Monoclinic Sr6AsP2At3 from first principles

This crystal was derived from Sr2PAt (R-3m; itself a constructed crystal) by replacing 33.3% of the P by As in an ordered pattern, then rearranging the As and P atoms into a pattern of space group C2/c.

The geometry is from HSE06 (VASP, 450 eV cutoff) under symmetry constraints. Values from r2SCAN (VASP) and the machine-learned potential PET-MAD-S 1.6 follow a separate relaxation.

Computing times, on virtual CPUs of a shared Intel Xeon server
Method | k-points | One run
HSE06 (VASP) | 2×2×1 | 6.3 min on 12 CPUs
r2SCAN (VASP) | 3×3×1 | 7 min on 4 CPUs
LAK (VASP) | 3×3×1 | 20 min on 2 CPUs
HSEsol (VASP) | 2×2×1 | 3.7 min on 16 CPUs
PET-MAD-S 1.6 | n/a | under 1 s on 1 CPU
One run is the wall time to compute the 24-atom cell from scratch, at fixed geometry with those k-points, plus any analysis of its bands, orbitals and charges, which differs between methods. Semilocal runs correct the energies, forces and stresses of HSE06 (VASP) for a coarse k-mesh, and a single run's time leaves them out.

The formation energy's elemental references include orthorhombic P. Spin-orbit coupling splits the 6p bands of At by 2 eV or more, so the gaps, masses and densities of states of a method without it are rough. The HSE06 k-mesh is coarse, which can put its gap about 0.05 eV off.

Property | HSE06 | r2SCAN | PET-MAD-S 1.6
Band gap (eV) | 2.32 | 1.99 | n/a
Formation energy (eV/atom) | −1.637 | −1.690 | −1.631
Volume per atom (Å³) | 36.46 | 36.55 | 37.21
Bulk modulus (GPa) | n/a | n/a | 26

In HSE06 the valence edge is mainly P p and As p; the conduction edge is mainly At s and Sr s.

At 0 K, PET-MAD-S 1.6 finds no imaginary vibration at the zone centre.

{"space_group": "C2/c (No. 15)", "abc_angstrom": [7.935, 13.743, 16.265], "angles": [90, 99.36, 90], "sites": [["As", "4e", 0, 0.0833, 0.75], ["P", "4e", 0, 0.5833, 0.25], ["P", "4e", 0, 0.25, 0.25], ["Sr", "8f", 0.1376, 0.0858, 0.1554], ["Sr", "8f", 0.1301, 0.4167, 0.1552], ["Sr", "8f", 0.3625, 0.2476, 0.3448], ["At", "8f", 0.2491, 0.083, 0.5], ["At", "4c", 0.25, 0.25, 0]]}